Relaxed structures: I-42d AgAlS2(101) on R3m InGaZnO4(11-20)

3 cells of AgAlS2(101) on 2 of InGaZnO4(11-20), with [010] along [1-100]; the film is strained by +2.0% and −4.3% in the plane and +1.1% along its normal. The learned potential PET-MAD placed the film on the substrate, for up to three pairs of terminations. DFT then relaxed up to 6 Å on each side of the interface, with the rest of the substrate held and the rest of the film rigid, and the same atoms of each slab alone.

The interface (24 Ag, 24 Al, 22 Ga, 22 In, 88 O, 48 S and 22 Zn atoms), relaxed in r2SCAN+rVV10:
250
Lattice="5.7329 0 0 -1.911 17.1474 0 0 0 50.4" pbc="T T F"
O 3.889 4.18 6.527
O 0.067 12.754 6.527
O 0.313 2.14 6.637
O 3.836 7.833 6.557
O 2.224 10.713 6.637
O 0.014 16.407 6.557
O 1.783 5.733 6.67
O 3.694 14.306 6.67
In 1.935 3.436 6.785
Ga 3.629 6.018 6.798
In 3.846 12.01 6.785
Ga -0.193 14.592 6.798
Zn 0.366 0.28 6.896
Zn 2.277 8.854 6.896
O 2.913 2 8.197
In 4.801 3.05 8.198
O 1.027 8.067 8.165
Zn -0.905 8.566 8.179
O -0.908 10.573 8.197
In 0.979 11.623 8.198
O 2.938 16.641 8.165
Zn 1.006 17.14 8.179
Ga 0.924 6.088 8.279
O 4.77 6.097 8.342
O 0.949 14.671 8.342
Ga 2.835 14.662 8.279
O 0.88 4.138 8.511
O 2.791 12.712 8.511
O -0.022 1.939 9.928
O 3.788 4.095 9.921
O 1.916 6.177 9.936
O 3.869 8.072 9.891
Zn 1.932 8.552 9.948
O 1.889 10.513 9.928
O -0.034 12.669 9.921
O 3.827 14.751 9.936
O 0.047 16.645 9.891
Zn -1.89 17.125 9.948
In 1.912 2.963 9.954
Ga 3.816 6.053 9.959
In 3.823 11.536 9.954
Ga -0.006 14.627 9.959
Zn 2.867 0.006 11.584
O 2.867 1.974 11.584
In 4.777 3.033 11.584
O 0.956 4.107 11.584
Ga 0.956 6.055 11.584
O 4.777 6.074 11.584
O 0.956 8.024 11.584
Zn -0.956 8.58 11.584
O -0.956 10.547 11.584
In 0.956 11.607 11.584
O 2.867 12.68 11.584
O 0.955 14.647 11.584
Ga 2.867 14.629 11.584
O 2.867 16.597 11.584
Zn 0 0.006 13.239
O 0 1.974 13.239
In 1.911 3.033 13.239
O 3.822 4.107 13.239
O 1.911 6.074 13.239
Ga 3.822 6.055 13.239
O 3.822 8.024 13.239
Zn 1.911 8.58 13.239
O 1.911 10.547 13.239
In 3.822 11.607 13.239
O 0 12.68 13.239
Ga 0 14.629 13.239
O 3.822 14.647 13.239
O 0 16.597 13.239
Zn 2.867 0.006 14.894
O 2.867 1.974 14.894
In 4.777 3.033 14.894
O 0.956 4.107 14.894
Ga 0.956 6.055 14.894
O 4.777 6.074 14.894
O 0.956 8.024 14.894
Zn -0.956 8.58 14.894
O -0.956 10.547 14.894
In 0.956 11.607 14.894
O 2.867 12.68 14.894
O 0.955 14.647 14.894
Ga 2.867 14.629 14.894
O 2.867 16.597 14.894
Zn 0 0.006 16.549
O 0 1.974 16.549
In 1.911 3.033 16.549
O 3.822 4.107 16.549
O 1.911 6.074 16.549
Ga 3.822 6.055 16.549
O 3.822 8.024 16.549
Zn 1.911 8.58 16.549
O 1.911 10.547 16.549
In 3.822 11.607 16.549
O 0 12.68 16.549
Ga 0 14.629 16.549
O 3.822 14.647 16.549
O 0 16.597 16.549
Zn 2.867 0.006 18.204
O 2.867 1.974 18.204
In 4.777 3.033 18.204
O 0.956 4.107 18.204
Ga 0.956 6.055 18.204
O 4.777 6.074 18.204
O 0.956 8.024 18.204
Zn -0.956 8.58 18.204
O -0.956 10.547 18.204
In 0.956 11.607 18.204
O 2.867 12.68 18.204
O 0.955 14.647 18.204
Ga 2.867 14.629 18.204
O 2.867 16.597 18.204
O -0.016 1.893 19.743
In 1.868 3.01 19.805
O 3.757 4.082 19.82
O 1.902 6.129 19.849
Ga 3.803 6.055 19.815
O 3.803 8.049 19.808
Zn -1.892 17.101 19.837
Zn 1.893 8.517 19.936
O 1.964 10.541 19.934
In 3.879 11.61 19.869
O 0.051 12.685 19.878
O 3.861 14.63 19.852
Ga 0.057 14.653 19.904
O 0.048 16.614 19.969
O 0.731 4.048 21.271
O 4.83 6.078 21.349
In 4.708 2.901 21.371
Ga 0.98 5.961 21.532
Zn -0.929 8.516 21.464
O -0.802 10.494 21.47
In 1.08 11.662 21.512
O 1.104 14.58 21.522
O 2.798 16.639 21.471
O 2.768 2.121 21.595
Ga 3.016 14.661 21.577
Zn 2.863 0.103 21.671
O 0.978 7.97 21.71
O 3.026 12.624 21.675
O 2.219 5.348 22.811
O -0.124 1.947 22.932
O 3.604 7.947 22.874
O -1.447 15.02 22.891
Zn 0.133 0.035 22.953
In 1.593 3.18 23.04
Ga 3.838 6.169 22.977
In 4.106 11.453 23.173
O 0.163 12.495 23.169
Ga 0.194 14.313 23.164
Zn 1.901 8.623 23.322
O 2 0.139 23.472
O 2.206 10.564 23.798
O 4.996 5.193 23.913
S 1.749 15.108 24.694
S 4.564 9.443 25.067
Al 0.562 16.986 25.107
S 1.257 3.421 25.419
Al 0.014 5.31 25.423
Al 2.776 10.713 25.499
S 1.323 7.215 25.613
S 4.062 12.629 25.724
S 3.972 1.282 25.923
Al 3.16 14.539 26.419
S -0.985 16.163 26.634
Al 3.006 3.083 26.747
Al 0.167 8.844 26.697
S 4.312 4.874 27.136
S 1.541 10.505 27.294
Ag 0.131 12.655 27.595
Ag 2.679 6.754 27.688
Ag 5.529 0.871 28.001
S 2.118 14.197 28.401
S 1.585 2.652 28.473
S 4.663 8.274 28.469
Ag 0.247 15.97 28.883
Ag -0.027 4.459 29.203
Ag 3.199 10.189 29.222
S 1.525 6.329 29.91
S -1.01 12.067 29.878
S 3.979 0.508 29.954
Al 2.661 2.288 30.344
Al 0.113 8.004 30.344
Al 3.298 13.72 30.344
S 3.987 3.989 30.988
S 1.439 9.705 30.988
S -1.109 15.421 30.988
Al 5.435 0.111 31.621
Al 2.887 5.827 31.621
Al 0.339 11.543 31.621
S 1.211 1.748 31.983
S 4.396 7.464 31.983
S 1.848 13.179 31.983
Ag -0.106 3.704 32.941
Ag 3.078 9.42 32.941
Ag 0.531 15.136 32.941
S 1.693 5.42 33.485
S -0.855 11.136 33.485
S 2.33 16.852 33.485
Ag 2.545 1.492 34.14
Ag -0.003 7.207 34.14
Ag 3.182 12.923 34.14
S 4.185 3.273 34.97
S 1.637 8.989 34.97
S -0.911 14.705 34.97
Al 2.811 4.983 35.387
Al 0.263 10.699 35.387
Al 3.448 16.415 35.387
S 0.952 0.968 36.031
S 4.137 6.683 36.031
S 1.589 12.399 36.031
Al -0.148 2.806 36.664
Al 3.037 8.521 36.664
Al 0.489 14.237 36.664
S 1.361 4.442 37.026
S 4.546 10.158 37.026
S 1.998 15.874 37.026
Ag 2.592 0.683 37.985
Ag 0.044 6.399 37.985
Ag 3.229 12.114 37.985
S 4.391 2.399 38.528
S 1.843 8.115 38.528
S -0.705 13.831 38.528
Ag 2.643 4.171 39.198
Ag 0.095 9.887 39.198
Ag 3.28 15.603 39.198
S 1.149 0.21 40.018
S 4.334 5.926 40.018
S 1.786 11.642 40.018
Al -0.205 1.943 40.406
Al 2.98 7.659 40.406
Al 0.432 13.375 40.406
S 1.091 3.655 41.129
S 4.276 9.371 41.129
S 1.728 15.087 41.129
Al -0.077 5.463 41.818
Al 3.108 11.179 41.818
Al 0.56 16.895 41.818
S 3.916 1.529 41.952
S 1.368 7.245 41.952
S -1.18 12.961 41.952
Ag 3.106 3.807 42.673
Ag 0.558 9.523 42.673
Ag 3.743 15.239 42.673
Ag -0.07 0.805 43.366
Ag 3.115 6.521 43.366
Ag 0.567 12.237 43.366
S 4.9 5.081 43.862
S 2.352 10.797 43.862
S -0.196 16.513 43.862

The strained slab of I-42d AgAlS2(101) alone (24 Ag, 24 Al and 48 S atoms), relaxed in r2SCAN+rVV10:
96
Lattice="5.7329 0 0 -1.911 17.1474 0 0 0 32" pbc="T T F"
S 1.233 3.464 6.527
S 4.418 9.181 6.525
S 1.87 14.897 6.526
S 3.933 1.293 7.45
Al 0.293 5.112 7.537
S 1.384 7.007 7.452
Al 3.478 10.828 7.536
S -1.165 12.725 7.45
Al 0.93 16.545 7.536
Al 2.723 3.038 8.1
Al 0.172 8.754 8.099
Al 3.357 14.47 8.099
S 4.101 4.827 8.559
S 1.556 10.542 8.56
S -0.992 16.258 8.561
Ag 5.396 1.151 9.552
Ag 2.843 6.868 9.556
Ag 0.297 12.582 9.552
S 1.577 2.721 10.051
S 4.762 8.436 10.05
S 2.213 14.151 10.051
Ag -0.194 4.456 10.621
Ag 2.994 10.173 10.622
Ag 0.447 15.891 10.625
S 4.005 0.536 11.556
S 1.454 6.25 11.556
S -1.092 11.967 11.556
Al 2.673 2.288 11.956
Al 0.125 8.004 11.956
Al 3.31 13.72 11.956
S 4 3.989 12.6
S 1.452 9.704 12.6
S -1.096 15.42 12.6
Al 5.448 0.111 13.233
Al 2.9 5.827 13.233
Al 0.352 11.542 13.233
S 1.223 1.747 13.595
S 4.408 7.463 13.595
S 1.86 13.179 13.595
Ag -0.094 3.704 14.553
Ag 3.091 9.42 14.553
Ag 0.543 15.135 14.553
S 1.706 5.42 15.097
S -0.842 11.136 15.097
S 2.343 16.852 15.097
Ag 2.558 1.491 15.752
Ag 0.01 7.207 15.752
Ag 3.195 12.923 15.752
S 4.198 3.273 16.582
S 1.65 8.989 16.582
S -0.898 14.704 16.582
Al 2.823 4.982 16.999
Al 0.275 10.698 16.999
Al 3.46 16.414 16.999
S 0.965 0.967 17.643
S 4.15 6.683 17.643
S 1.602 12.399 17.643
Al -0.135 2.805 18.277
Al 3.05 8.521 18.277
Al 0.502 14.237 18.277
S 1.374 4.442 18.638
S 4.559 10.158 18.638
S 2.011 15.873 18.638
Ag 2.604 0.682 19.597
Ag 0.056 6.398 19.597
Ag 3.241 12.114 19.597
S 4.404 2.399 20.14
S 1.856 8.114 20.14
S -0.692 13.83 20.14
Ag 2.655 4.171 20.81
Ag 0.107 9.887 20.81
Ag 3.292 15.602 20.81
S 1.162 0.21 21.63
S 4.347 5.926 21.63
S 1.799 11.641 21.63
Al -0.193 1.943 22.018
Al 2.992 7.658 22.018
Al 0.444 13.374 22.018
S 1.104 3.655 22.741
S 4.289 9.371 22.741
S 1.741 15.086 22.741
Al -0.065 5.463 23.431
Al 3.12 11.179 23.431
Al 0.572 16.894 23.431
S 3.929 1.529 23.564
S 1.381 7.245 23.564
S -1.167 12.96 23.564
Ag 3.119 3.807 24.285
Ag 0.571 9.523 24.285
Ag 3.756 15.238 24.285
Ag -0.057 0.805 24.978
Ag 3.128 6.521 24.978
Ag 0.58 12.236 24.978
S 4.912 5.081 25.475
S 2.364 10.796 25.475
S -0.184 16.512 25.475

The interface (24 Ag, 24 Al, 22 Ga, 22 In, 88 O, 48 S and 22 Zn atoms), relaxed in r2SCAN+rVV10:
250
Lattice="5.7329 0 0 -1.911 17.1474 0 0 0 50.4" pbc="T T F"
O 3.889 4.18 6.529
O 0.067 12.754 6.529
O 0.313 2.14 6.639
O 3.836 7.833 6.559
O 2.224 10.713 6.639
O 0.014 16.407 6.559
O 1.783 5.733 6.672
O 3.694 14.306 6.672
In 1.935 3.436 6.787
Ga 3.629 6.018 6.801
In 3.846 12.01 6.787
Ga -0.193 14.592 6.801
Zn 0.366 0.28 6.898
Zn 2.277 8.854 6.898
O 2.913 2 8.2
In 4.801 3.05 8.2
O 1.027 8.067 8.168
Zn -0.905 8.566 8.182
O -0.908 10.573 8.2
In 0.979 11.623 8.2
O 2.938 16.641 8.168
Zn 1.006 17.14 8.182
Ga 0.924 6.088 8.281
O 4.77 6.097 8.345
O 0.949 14.671 8.345
Ga 2.835 14.662 8.281
O 0.88 4.138 8.513
O 2.791 12.712 8.513
O -0.022 1.939 9.93
O 3.788 4.095 9.924
O 1.916 6.177 9.938
O 3.869 8.072 9.893
Zn 1.932 8.552 9.95
O 1.889 10.513 9.93
O -0.034 12.669 9.924
O 3.827 14.751 9.938
O 0.047 16.645 9.893
Zn -1.89 17.125 9.95
In 1.912 2.963 9.956
Ga 3.816 6.053 9.961
In 3.823 11.536 9.956
Ga -0.006 14.627 9.961
Zn 2.867 0.006 11.586
O 2.867 1.974 11.586
In 4.777 3.033 11.586
O 0.956 4.107 11.586
Ga 0.956 6.055 11.586
O 4.777 6.074 11.586
O 0.956 8.024 11.586
Zn -0.956 8.58 11.586
O -0.956 10.547 11.586
In 0.956 11.607 11.586
O 2.867 12.68 11.586
O 0.955 14.647 11.586
Ga 2.867 14.629 11.586
O 2.867 16.597 11.586
Zn 0 0.006 13.241
O 0 1.974 13.241
In 1.911 3.033 13.241
O 3.822 4.107 13.241
O 1.911 6.074 13.241
Ga 3.822 6.055 13.241
O 3.822 8.024 13.241
Zn 1.911 8.58 13.241
O 1.911 10.547 13.241
In 3.822 11.607 13.241
O 0 12.68 13.241
Ga 0 14.629 13.241
O 3.822 14.647 13.241
O 0 16.597 13.241
Zn 2.867 0.006 14.896
O 2.867 1.974 14.896
In 4.777 3.033 14.896
O 0.956 4.107 14.896
Ga 0.956 6.055 14.896
O 4.777 6.074 14.896
O 0.956 8.024 14.896
Zn -0.956 8.58 14.896
O -0.956 10.547 14.896
In 0.956 11.607 14.896
O 2.867 12.68 14.896
O 0.955 14.647 14.896
Ga 2.867 14.629 14.896
O 2.867 16.597 14.896
Zn 0 0.006 16.551
O 0 1.974 16.551
In 1.911 3.033 16.551
O 3.822 4.107 16.551
O 1.911 6.074 16.551
Ga 3.822 6.055 16.551
O 3.822 8.024 16.551
Zn 1.911 8.58 16.551
O 1.911 10.547 16.551
In 3.822 11.607 16.551
O 0 12.68 16.551
Ga 0 14.629 16.551
O 3.822 14.647 16.551
O 0 16.597 16.551
Zn 2.867 0.006 18.206
O 2.867 1.974 18.206
In 4.777 3.033 18.206
O 0.956 4.107 18.206
Ga 0.956 6.055 18.206
O 4.777 6.074 18.206
O 0.956 8.024 18.206
Zn -0.956 8.58 18.206
O -0.956 10.547 18.206
In 0.956 11.607 18.206
O 2.867 12.68 18.206
O 0.955 14.647 18.206
Ga 2.867 14.629 18.206
O 2.867 16.597 18.206
O 1.951 6.079 19.809
Ga 3.838 6.054 19.833
Zn 1.968 8.61 19.78
O 1.918 10.543 19.795
In 3.831 11.571 19.833
Ga -0.023 14.626 19.819
O 0.014 1.977 19.902
In 1.931 3.009 19.892
O 3.825 4.073 19.886
O 3.863 8.049 19.909
O -0.024 12.667 19.854
O 3.807 14.697 19.867
O 0.003 16.633 19.884
Zn 3.805 17.134 19.898
O 4.856 6.048 21.401
O 0.993 8.13 21.406
O 2.8 12.636 21.361
O 0.937 14.639 21.427
O 1.007 4.172 21.526
Ga 1.006 6.153 21.459
In 0.987 11.533 21.52
Ga 2.82 14.587 21.528
In 4.826 3.051 21.579
Zn -0.872 8.621 21.578
O -0.933 10.585 21.567
O 2.842 16.569 21.599
Zn 0.91 17.125 21.621
O 2.907 1.986 21.673
Zn 2.303 8.489 22.922
Ga -0.191 14.477 22.936
Ga 3.839 6.045 23
O 2.039 6.429 22.97
O 2.183 10.422 22.965
In 3.863 11.863 23.084
O 3.715 14.203 23.123
Zn 0.006 0.052 23.172
O 0.212 1.993 23.161
In 1.941 3.263 23.196
O 3.861 4.2 23.2
O 0.171 12.67 23.239
O -0.167 16.344 23.158
O 4.241 7.838 23.362
Ag 0.942 10.673 24.792
Ag 4.875 2.818 24.99
Ag 0.046 6.976 24.955
S 2.275 16.846 25.102
S 1.014 4.644 25.231
S 4.125 10.56 25.316
Ag 0.31 15.475 25.417
Ag 2.246 1.02 26.193
Ag 2.824 12.377 26.352
S 0.982 8.656 26.685
S -1.413 14.416 26.71
S 3.567 2.997 26.977
Al 2.19 4.766 27.125
Al 3.016 16.23 27.1
Al -0.429 10.309 27.204
S 3.595 6.484 27.509
S 0.492 0.737 27.92
S 0.927 12.05 27.855
Al 2.441 8.194 28.346
Al -0.022 13.98 28.442
Al 5.137 2.632 28.51
S 1.543 15.585 28.72
S 0.807 4.331 28.873
S 3.905 9.847 28.878
Ag -0.683 6.324 29.624
Ag 2.195 0.359 29.846
Ag 2.702 11.905 29.756
S 3.858 2.179 30.303
S 1.31 7.895 30.303
S -1.238 13.611 30.303
Ag 2.162 3.966 30.958
Ag -0.386 9.682 30.958
Ag 2.799 15.398 30.958
S 0.618 0.032 31.788
S 3.803 5.748 31.788
S 1.255 11.464 31.788
Al 4.976 1.742 32.205
Al 2.428 7.458 32.205
Al -0.12 13.174 32.205
S 0.57 3.442 32.849
S 3.754 9.158 32.849
S 1.206 14.874 32.849
Al -0.53 5.28 33.483
Al 2.655 10.996 33.483
Al 0.107 16.712 33.483
S 3.526 1.201 33.844
S 0.978 6.917 33.844
S 4.163 12.633 33.844
Ag 2.209 3.158 34.803
Ag -0.339 8.874 34.803
Ag 2.846 14.589 34.803
S 4.008 4.874 35.346
S 1.46 10.59 35.346
S -1.087 16.305 35.346
Ag 4.86 0.945 36.002
Ag 2.312 6.661 36.002
Ag -0.236 12.377 36.002
S 0.768 2.727 36.832
S 3.953 8.443 36.832
S 1.405 14.158 36.832
Al 5.126 4.436 37.248
Al 2.578 10.152 37.248
Al 0.03 15.868 37.248
S 3.268 0.421 37.893
S 0.72 6.137 37.893
S 3.905 11.853 37.893
Al 2.168 2.259 38.526
Al -0.38 7.975 38.526
Al 2.805 13.691 38.526
S 3.676 3.896 38.887
S 1.128 9.611 38.887
S -1.42 15.327 38.887
Ag 4.956 0.165 39.891
Ag 2.408 5.881 39.891
Ag -0.14 11.597 39.891
S 0.958 1.95 40.391
S 4.143 7.665 40.391
S 1.595 13.381 40.391
Ag 4.828 3.606 41.134
Ag 2.28 9.322 41.134
Ag -0.268 15.037 41.134
S 0.798 5.427 41.793
S 3.983 11.143 41.793
S 1.435 16.859 41.793
Al 2.057 1.516 42.339
Al -0.491 7.232 42.339
Al 2.694 12.947 42.339
Al 2.701 5.125 42.867
Al 0.153 10.841 42.867
Al 3.338 16.556 42.867
S 3.431 3.087 43.153
S 0.883 8.803 43.153
S 4.068 14.519 43.153
S 0.565 0.996 43.879
S 3.75 6.711 43.879
S 1.202 12.427 43.879

The strained slab of I-42d AgAlS2(101) alone (24 Ag, 24 Al and 48 S atoms), relaxed in r2SCAN+rVV10:
96
Lattice="5.7329 0 0 -1.911 17.1474 0 0 0 32" pbc="T T F"
S 1.453 5.188 6.57
S -1.093 10.904 6.57
S 2.091 16.619 6.57
Ag -0.38 3.772 7.003
Ag 2.806 9.488 7.003
Ag 0.258 15.203 7.003
Ag 2.276 0.781 7.832
Ag -0.273 6.498 7.831
Ag 2.912 12.214 7.831
S 3.586 2.908 8.33
S 1.039 8.624 8.33
S -1.509 14.34 8.331
Al 2.234 4.717 8.581
Al -0.313 10.433 8.581
Al 2.872 16.148 8.581
S 0.387 0.654 9.4
S 3.572 6.37 9.4
S 1.025 12.085 9.401
Al 5.065 2.541 9.993
Al 2.517 8.256 9.993
Al -0.03 13.972 9.994
S 0.859 4.157 10.325
S 4.044 9.872 10.325
S 1.496 15.588 10.325
Ag 2.118 0.412 11.332
Ag -0.43 6.128 11.332
Ag 2.756 11.843 11.332
S 3.852 2.193 11.86
S 1.304 7.909 11.86
S -1.244 13.624 11.86
Ag 2.156 3.98 12.515
Ag -0.392 9.696 12.515
Ag 2.793 15.412 12.515
S 0.611 0.046 13.345
S 3.796 5.762 13.345
S 1.248 11.477 13.345
Al 4.969 1.756 13.762
Al 2.421 7.471 13.762
Al -0.127 13.187 13.762
S 0.563 3.456 14.406
S 3.748 9.172 14.406
S 1.2 14.888 14.406
Al -0.537 5.294 15.039
Al 2.648 11.01 15.039
Al 0.1 16.726 15.039
S 3.519 1.215 15.401
S 0.972 6.931 15.401
S 4.157 12.646 15.401
Ag 2.202 3.171 16.359
Ag -0.346 8.887 16.359
Ag 2.839 14.603 16.359
S 4.002 4.887 16.903
S 1.454 10.603 16.903
S -1.094 16.319 16.903
Ag 4.854 0.958 17.558
Ag 2.306 6.674 17.558
Ag -0.242 12.39 17.558
S 0.761 2.74 18.388
S 3.946 8.456 18.388
S 1.398 14.172 18.388
Al 5.119 4.45 18.805
Al 2.571 10.166 18.805
Al 0.024 15.882 18.805
S 3.261 0.435 19.449
S 0.713 6.151 19.449
S 3.898 11.866 19.449
Al 2.161 2.273 20.082
Al -0.387 7.988 20.082
Al 2.798 13.704 20.082
S 3.67 3.909 20.444
S 1.122 9.625 20.444
S -1.426 15.341 20.444
Ag 4.95 0.179 21.448
Ag 2.402 5.895 21.448
Ag -0.146 11.61 21.448
S 0.952 1.963 21.948
S 4.137 7.679 21.948
S 1.589 13.395 21.948
Ag 4.821 3.619 22.691
Ag 2.273 9.335 22.691
Ag -0.275 15.051 22.691
S 0.792 5.441 23.35
S 3.977 11.157 23.35
S 1.429 16.873 23.35
Al 2.05 1.529 23.895
Al -0.498 7.245 23.895
Al 2.687 12.961 23.895
Al 2.694 5.138 24.424
Al 0.146 10.854 24.424
Al 3.331 16.57 24.424
S 3.424 3.1 24.71
S 0.876 8.816 24.71
S 4.061 14.532 24.71
S 0.559 1.009 25.436
S 3.744 6.725 25.436
S 1.196 12.441 25.436
